Relaxed point defects in LuIr3B4 (P63/m)

Each is one defect in a periodic cell, named by the atoms that it adds and removes. Nearby atoms may have rearranged, and its site needn't be the most stable one. Unless it was free, the lattice is the bulk crystal's, which may come from another functional.

One interstitial H atom (B16HIr12Lu4), relaxed in r2SCAN with the lattice free:
33
Lattice="0 0 -6.9982 -3.8384 -6.6458 0 -3.8479 6.6513 0" pbc="T T T"
Lu -3.841 -2.255 -6.127
H -5.763 -1.251 -6.127
B -3.261 0.308 -6.127
Ir -5.416 0.483 -6.127
Ir -1.585 1.669 -6.127
B -5.789 2.618 -6.127
B -2.583 3.603 -6.127
Ir -4.571 4.475 -6.127
B -0.137 -0.011 -5.253
Ir -3.18 -4.502 -4.381
B -5.198 -3.7 -4.373
B -1.948 -2.676 -4.377
Ir -6.166 -1.724 -4.358
Ir -2.271 -0.523 -4.373
Lu -3.88 2.192 -4.375
B -4.442 -0.354 -4.318
B -0.024 -0.014 -3.504
Lu -3.867 -2.264 -2.628
B -3.296 0.301 -2.628
Ir -5.508 0.464 -2.628
Ir -1.582 1.656 -2.628
B -5.807 2.613 -2.628
B -2.553 3.612 -2.628
Ir -4.576 4.413 -2.628
B -0.024 -0.014 -1.752
Ir -3.18 -4.502 -0.875
B -5.198 -3.7 -0.883
B -1.948 -2.676 -0.879
Ir -6.166 -1.724 -0.898
Ir -2.271 -0.523 -0.883
B -4.442 -0.354 -0.938
Lu -3.88 2.192 -0.881
B -0.137 -0.011 -0.003
